Relaxed surfaces of LiCa7Mg16F48 (C2)

Miller indices refer to the conventional cell with roughly a = 19.8 Å, b = 7.6 Å, c = 12.7 Å, beta = 105.0°. A slab's termination, or an adsorbate's site, needn't be the most stable one. Unless it was free, the lattice is the bulk crystal's, which may come from another functional.

A (201) slab (14 Ca, 96 F, 2 Li and 32 Mg atoms, net moment 2 μB), relaxed in r2SCAN with the first 63 atoms held:
144
Lattice="7.6415 0 0 -3.8207 17.9941 0 0 0 27.6411" pbc="T T F"
F 3.446 15.217 11.325
F -0.395 15.411 11.294
F -0.376 6.104 11.436
F 3.408 6.401 11.351
Mg 1.518 6.47 11.653
Mg 5.327 6.514 11.726
Mg 1.536 15.509 11.654
Mg -2.307 15.562 11.678
F 5.228 2.148 11.874
F 1.556 2.492 11.901
F 1.587 11.129 11.943
F -2.355 11.16 11.943
Ca -0.642 3.455 12.19
Li 3.827 3.455 12.19
Ca -0.384 12.362 12.229
Ca 3.437 12.542 12.151
F 1.465 13.744 12.437
F -2.234 13.775 12.437
F 1.556 4.417 12.479
F 5.228 4.761 12.506
Mg 1.518 0.439 12.727
Mg 5.327 0.395 12.654
Mg 1.514 9.341 12.702
Mg 5.356 9.394 12.726
F 7.266 0.805 12.944
F 3.408 0.508 13.029
F 3.426 9.492 13.086
F -0.375 9.686 13.055
F 1.475 7.409 13.335
F 1.597 16.501 13.344
F 5.401 7.516 13.39
F -2.394 16.541 13.367
F 3.508 3.036 14.251
F -0.448 3.081 14.397
F 3.367 12.015 14.36
F -0.314 12.026 14.458
F 5.361 0.911 14.642
F 1.508 1.026 14.664
F 5.354 10.038 14.685
F 1.513 9.77 14.762
Mg 3.453 1.197 14.967
Mg 3.442 10.127 15.042
Mg 7.238 1.208 15.058
Mg -0.395 10.168 15.187
F -0.295 5.802 15.276
F 3.335 5.816 15.28
F 3.449 14.765 15.344
F -0.4 14.77 15.369
Ca 5.339 6.955 15.548
Ca 1.519 7.224 15.573
Ca -2.293 16.087 15.561
Ca 1.522 16.087 15.561
F -0.486 8.363 15.841
F 3.525 8.377 15.846
F -0.4 17.403 15.752
F 3.449 17.408 15.777
Mg 3.425 4.011 15.934
Mg -0.379 4.052 16.079
Mg 3.417 12.971 16.063
Mg -0.368 12.982 16.154
F 1.533 4.141 16.436
F 5.334 4.409 16.36
F 1.541 13.268 16.48
F -0.391 4.592 7.643
F 3.438 13.624 7.599
F -0.397 13.639 7.67
F 3.446 4.589 7.801
F -2.289 11.289 7.906
F 1.516 11.284 7.945
F 5.333 2.248 8.028
F 1.547 2.276 8.024
Mg 3.449 11.86 8.314
Mg -0.377 2.834 8.375
Mg -0.402 11.876 8.376
F 3.409 16.597 8.446
F -0.358 7.574 8.52
F -0.358 16.603 8.455
Mg 3.441 2.863 8.595
F 3.406 7.569 8.578
Ca 1.523 8.945 8.904
Ca 5.345 8.877 8.922
Ca -2.29 17.884 8.878
Ca 1.521 17.949 8.888
F 7.279 1.087 9.239
Mg -0.394 5.703 9.202
F -0.404 10.113 9.226
F 3.451 10.106 9.184
Mg 3.435 14.748 9.156
Mg -0.387 14.768 9.223
F 3.415 1.067 9.33
Mg 3.446 5.71 9.346
F 1.533 14.994 9.634
F -2.305 15.119 9.608
F 1.501 5.939 9.696
F 5.37 6.072 9.688
F -0.439 3.841 10.02
F 3.472 12.873 9.967
F -0.415 12.884 10.051
F 3.512 3.891 10.238
F 1.43 8.377 11.014
F 5.418 8.409 11.05
F 1.603 17.391 10.994
F -2.359 17.501 11.037
F -2.301 13.128 16.492
F 3.514 2.14 16.654
F 7.177 2.157 16.741
F 3.409 11.074 16.745
F -0.269 11.118 16.84
F 1.49 6.632 17.703
F -2.292 15.678 17.727
F 1.509 15.68 17.741
F 5.321 6.699 17.807
F 3.438 4.441 18.066
F -0.395 4.542 18.1
F 3.442 13.565 18.107
F -0.405 13.552 18.155
F 1.529 0.396 18.459
F 5.334 0.388 18.493
Mg 1.548 4.737 18.495
Mg 5.319 4.73 18.493
Mg -2.303 13.822 18.51
Li 0.134 10.76 18.599
Mg 1.525 13.791 18.553
F 1.421 9.369 18.673
Ca 3.433 1.6 18.774
Ca 7.252 1.553 18.844
Ca 3.32 10.559 18.891
F -1.876 10.218 19.016
F 1.506 2.895 19.23
F 5.36 2.882 19.191
F 1.572 11.93 19.171
Mg 1.332 7.598 19.364
Mg -2.293 16.671 19.398
Mg 1.512 16.663 19.409
F 5.05 11.998 19.458
Mg 5.321 7.453 19.573
F 3.641 8.379 19.682
F -0.398 17.266 19.828
F 3.44 17.282 19.824
F -0.514 7.907 19.855
F 1.626 5.867 20.066
F -2.315 14.906 20.096
F 1.538 14.911 20.119
F 5.198 5.68 20.15

A (100) slab (14 Ca, 96 F, 2 Li and 32 Mg atoms, net moment 2 μB), relaxed in r2SCAN:
144
Lattice="7.6415 0 0 0 12.6673 0 0 0 34.337" pbc="T T F"
F 1.413 6.357 7.571
F 3.445 0.1 7.892
F 3.563 7.977 8.119
F 1.493 1.829 8.342
F 7.299 7.914 8.391
F 7.219 12.363 8.45
Mg 1.708 8.006 8.533
F 5.655 5.93 8.577
F 5.389 1.558 8.729
Mg 3.381 1.814 8.725
Mg 5.335 7.788 8.759
Ca 5.175 11.88 8.82
Mg 7.38 1.478 9.037
Ca 0.059 5.555 9.113
F 5.355 9.713 9.153
F 3.303 3.647 9.254
F 1.624 9.732 9.261
F 7.321 3.405 9.417
F 1.411 7.112 10.269
F 3.388 1.499 10.662
F 5.349 7.715 10.716
F 7.33 1.317 10.973
F 4.903 11.588 11.027
Mg 5.267 9.661 11.144
Mg 1.476 9.952 11.116
Mg 3.406 3.44 11.18
Mg 7.233 3.232 11.372
F 7.274 5.262 11.372
F 3.344 9.483 11.498
F 7.21 9.709 11.457
F 3.369 5.319 11.588
F 1.595 11.75 11.598
F 1.504 3.388 11.663
F 5.326 3.444 11.657
Ca 5.299 6.208 12.392
Ca 3.427 0.129 12.469
Ca 1.535 6.416 12.455
Li 0.162 12.661 12.581
F 1.475 8.98 12.988
F 5.297 9.28 13.117
F 3.429 2.77 13.167
F 7.154 7.281 13.182
F 5.353 0.914 13.306
F 7.241 2.97 13.334
F 3.482 7.249 13.355
F 1.524 0.968 13.457
Mg 7.217 9.224 13.478
Mg 3.385 9.16 13.556
Mg 5.326 2.797 13.663
Mg 1.529 2.874 13.661
F 7.355 11.169 13.852
F 3.351 11.092 13.954
F 1.545 4.847 14.055
F 5.283 4.773 14.072
F 7.281 9.142 15.415
F 3.349 9.102 15.513
F 5.241 2.804 15.591
F 1.606 2.862 15.598
Mg 7.235 11.113 15.803
Mg 3.423 11.07 15.919
Mg 5.327 4.749 16.022
Mg 1.51 4.783 16.03
F 3.486 0.312 16.232
F 1.422 6.69 16.244
F 7.174 0.322 16.258
F 5.415 6.664 16.26
F 5.341 10.967 16.287
F 1.495 11.147 16.333
F 7.238 4.659 16.418
F 3.422 4.913 16.481
Ca 1.509 1.221 17.086
Ca 3.418 7.495 17.133
Ca 7.239 7.739 17.204
Ca 5.33 1.346 17.251
F 7.243 10.321 17.856
F 3.417 10.575 17.918
F 5.316 4.087 18.004
F 3.353 2.244 18.079
F 7.307 2.255 18.105
F 1.52 4.268 18.05
F 5.243 8.544 18.093
F 1.594 8.57 18.077
Mg 1.506 10.485 18.315
Mg 5.33 10.451 18.307
Mg 7.244 4.164 18.418
Mg 3.414 4.121 18.534
F 1.42 12.43 18.746
F 5.427 12.372 18.739
F 7.17 6.132 18.824
F 3.46 6.092 18.922
F 5.366 10.387 20.282
F 1.462 10.462 20.265
F 7.172 4.143 20.383
F 3.535 4.065 20.485
Mg 1.505 12.437 20.674
Mg 5.35 12.36 20.676
Mg 7.205 6.074 20.781
F 5.345 1.599 20.88
Mg 3.396 6.01 20.859
F 1.532 1.652 21.031
F 7.303 7.985 20.982
F 3.421 12.264 21.003
F 1.477 5.954 21.22
F 3.334 7.954 21.155
F 7.249 12.465 21.17
F 5.296 6.254 21.349
Li 3.982 2.573 21.756
Ca 7.247 2.438 21.868
Ca 5.356 8.818 21.882
Ca 1.478 9.026 21.945
F 5.416 3.485 22.739
F 7.189 9.915 22.749
F 1.505 11.79 22.68
F 5.324 11.846 22.674
F 7.165 5.751 22.839
F 3.39 5.526 22.88
F 3.454 9.972 22.965
Mg 3.412 12.002 22.965
Mg 5.297 5.283 23.221
Mg 1.447 5.573 23.193
Mg 7.227 11.794 23.157
F 1.083 3.646 23.31
F 3.509 1.25 23.364
F 1.528 7.519 23.621
F 7.209 1.068 23.675
F 5.231 8.122 24.067
F 3.5 11.829 24.92
F 5.444 5.502 25.076
F 7.124 11.588 25.083
F 1.534 5.521 25.184
Ca 3.88 9.679 25.224
Mg 3.56 1.089 25.3
Ca 1.355 3.354 25.517
Mg 7.202 0.753 25.612
F 1.568 1.009 25.608
Mg 1.514 7.447 25.578
Mg 5.529 7.228 25.804
F 1.834 9.304 25.76
F 3.399 2.871 25.887
F 3.478 7.32 25.946
F 5.314 0.738 25.995
F 7.383 7.257 26.218
F 7.266 2.467 26.445
F 5.234 8.878 26.766

A (001) slab (7 Ca, 48 F, 1 Li and 16 Mg atoms, net moment 1 μB), relaxed in r2SCAN with the first 32 atoms held:
72
Lattice="7.6415 0 0 -3.8207 9.9145 0 0 0 26.1221" pbc="T T F"
Mg 1.536 4.72 10.736
Mg 5.334 4.664 10.755
F 3.446 5.157 10.779
Mg -0.404 9.611 10.752
Mg 3.453 9.681 10.811
F 5.329 0.099 10.917
F 1.541 0.198 10.856
F -0.395 5.036 10.934
F 1.533 6.524 11.736
F -0.413 1.59 11.764
Mg 5.339 1.846 11.938
Mg -0.379 6.832 11.937
F 3.445 1.43 12.028
Mg 1.507 1.927 11.962
F -2.308 6.379 11.974
Mg 3.425 6.961 12.015
F 5.296 3.678 12.533
F 1.58 3.794 12.5
F -0.448 8.688 12.51
F 3.508 8.819 12.587
F 1.407 1.173 13.725
F -0.295 6.095 13.716
F 3.335 6.082 13.722
F 5.377 0.902 13.94
Ca 5.339 5.064 14.3
Li 0.007 0 14.382
Ca 3.178 0 14.382
Ca 1.519 4.85 14.465
F 1.556 9.012 14.825
F -0.486 3.833 15.043
F 3.525 3.819 15.049
F -2.413 8.742 15.04
F -0.381 2.544 7.43
F 3.424 2.521 7.415
F -2.323 7.525 7.441
F 1.551 7.573 7.491
Ca 5.344 1.712 8.225
Ca -0.388 6.709 8.206
Ca 1.521 1.713 8.263
Ca 3.44 6.688 8.317
F 1.468 5.428 8.94
F 3.455 0.452 8.979
F 7.233 0.485 9.005
F 5.405 5.425 8.974
F 1.6 2.838 10.175
F 5.249 2.79 10.17
F -0.465 7.747 10.164
F 3.516 7.823 10.219
F -0.326 1.157 16.071
F 3.392 1.28 16.177
F -2.29 6.171 16.204
F 1.499 6.305 16.189
Mg -0.398 3 16.792
F 1.519 3.621 16.787
F -0.377 8.558 16.789
Mg 3.44 3.109 16.876
Mg -2.326 8.013 16.86
F 5.345 3.486 17.046
Mg 1.5 8.064 16.999
F 3.39 8.41 17.041
Mg 7.27 0.325 17.794
Mg 3.398 0.38 17.887
Mg 1.498 5.312 17.894
Mg 5.371 5.273 17.927
F -0.37 4.81 18.004
F 3.414 4.881 17.991
F -2.291 9.759 17.974
F 1.493 9.836 17.987
F -0.316 2.054 18.481
F 3.34 2.121 18.555
F -2.219 7.037 18.552
F 1.418 7.037 18.621

A (110) slab (14 Ca, 96 F, 2 Li and 32 Mg atoms, net moment 1.6 μB), relaxed in r2SCAN with the first 62 atoms held:
144
Lattice="10.6252 0 0 -3.0603 12.292 0 0 0 29.8508" pbc="T T F"
Mg 4.355 3.294 11.845
Mg 9.679 3.298 11.842
F -0.068 1.519 11.963
F 5.288 1.494 11.991
F 0.806 3.834 12.519
F 6.127 3.808 12.487
Mg 1.639 2.02 12.746
Mg 6.983 2.019 12.744
F 2.296 0.216 12.917
F 0.513 8.219 12.912
F 5.741 8.363 12.864
F 4.789 12.282 12.925
Ca 7.172 5.667 13.179
Ca 1.823 5.758 13.172
F 1.416 11.126 13.423
F 3.32 2.957 13.47
F 8.617 2.975 13.458
F 6.473 11.339 13.486
Mg 7.368 9.318 13.597
F 8.289 7.545 13.684
Mg 2.203 9.389 13.657
F 2.982 7.562 13.87
F -1.532 9.85 14.27
Mg -0.626 8.043 14.488
Mg 4.732 8.094 14.541
F 3.908 9.886 14.454
F 6.542 2.014 14.607
F 5.468 6.287 14.618
F 1.239 2.038 14.652
F 0.089 6.245 14.67
Ca -0.255 11.557 14.976
F 2.235 4.769 15.228
F 6.45 8.983 15.243
F 0.974 9.197 15.218
F 7.514 4.709 15.257
Li 4.815 11.607 15.315
Mg 8.227 2.896 15.393
Mg 2.921 2.97 15.396
F 9.012 1.094 15.582
F 3.769 1.179 15.599
Mg 0.151 1.606 16.226
F -0.687 3.418 16.164
F 4.65 3.462 16.179
Mg 5.537 1.657 16.251
F -2.057 12.177 16.293
F 3.217 12.177 16.259
F -0.967 8.037 16.414
F 4.448 7.953 16.472
Ca 0.523 5.235 16.732
Ca 5.8 5.326 16.722
F 7.139 2.695 17.007
F 1.826 2.772 17.009
F 5.405 10.787 16.973
Mg 0.703 8.972 17.168
Mg 6.074 8.997 17.166
F -0.014 10.76 17.152
F 1.589 7.171 17.257
F 6.896 7.175 17.406
F 2.459 9.485 17.823
Mg 3.305 7.698 18.026
F 7.789 9.462 17.954
Mg 8.669 7.678 18.075
F 4.059 2.91 7.501
F 9.435 3.033 7.464
F 6.668 2.084 8.155
F 1.228 2.038 8.321
Mg 5.644 3.682 8.333
F 4.857 5.434 8.295
Mg 0.32 3.806 8.356
F -0.406 5.569 8.354
Li 0.369 0.477 8.593
Mg 8.332 2.455 8.988
F 2.105 4.279 8.986
F 9.268 0.756 9.124
Mg 2.999 2.431 9.073
F 7.386 4.286 9.075
F 3.379 0.562 9.308
F 2.084 8.447 9.364
F 7.45 8.485 9.384
Ca 3.227 6.083 9.71
Ca 8.544 6.078 9.744
F -2.459 11.368 9.775
F 4.647 3.31 9.943
F -0.708 3.407 9.944
F 4.491 7.889 10.099
Mg -1.786 9.614 10.15
Mg 3.466 9.606 10.119
F 2.752 11.34 10.171
F -0.863 7.873 10.278
F 5.288 10.182 10.575
F -0.017 10.122 10.755
Mg 0.894 8.342 10.947
Mg 6.167 8.402 10.882
F 8.054 2.069 11.085
F 2.686 2.276 11.095
F 1.462 6.506 11.079
F 6.818 6.611 11.148
Ca 6.343 12.08 11.126
Ca 0.968 12.068 11.321
F 7.681 9.599 11.714
F 3.615 5.103 11.755
F 8.91 5.079 11.771
F 2.546 9.206 11.761
F -0.028 1.473 18.178
F 5.171 1.645 18.152
F -1.214 5.882 18.174
F 3.989 5.878 18.154
Ca 3.662 11.275 18.404
Ca -1.781 11.395 18.408
F 6.136 4.445 18.777
F 0.951 4.462 18.814
F -0.278 8.569 18.834
F 4.971 8.699 18.816
Mg 1.529 2.624 18.983
Mg 6.753 2.636 18.956
F 7.727 0.868 19.146
F 2.416 0.823 19.231
Mg 9.454 1.487 19.729
F 8.48 3.172 19.658
Mg 4.238 1.297 19.788
F 3.202 3.035 19.824
F 2.017 11.904 19.813
F 2.956 7.739 19.933
F 8.226 7.656 19.972
Ca 4.38 4.88 20.148
Ca -0.808 4.887 20.203
F 7.189 12.126 20.206
F -1.493 10.341 20.417
F 5.595 2.497 20.543
F 0.218 2.62 20.497
F 5.073 10.362 20.727
F 5.602 6.637 20.78
Mg -0.654 8.598 20.79
Mg 4.633 8.454 20.859
F 0.163 6.733 20.968
F 2.721 5.556 21.506
Mg 1.955 7.322 21.544
Ca 7.203 10.344 21.489
Mg 7.358 7.09 21.607
F 8.244 5.455 21.695
F 0.968 8.964 21.695
F 6.174 8.544 22.152
F -1.974 8.507 22.256
F 3.504 8.067 22.388
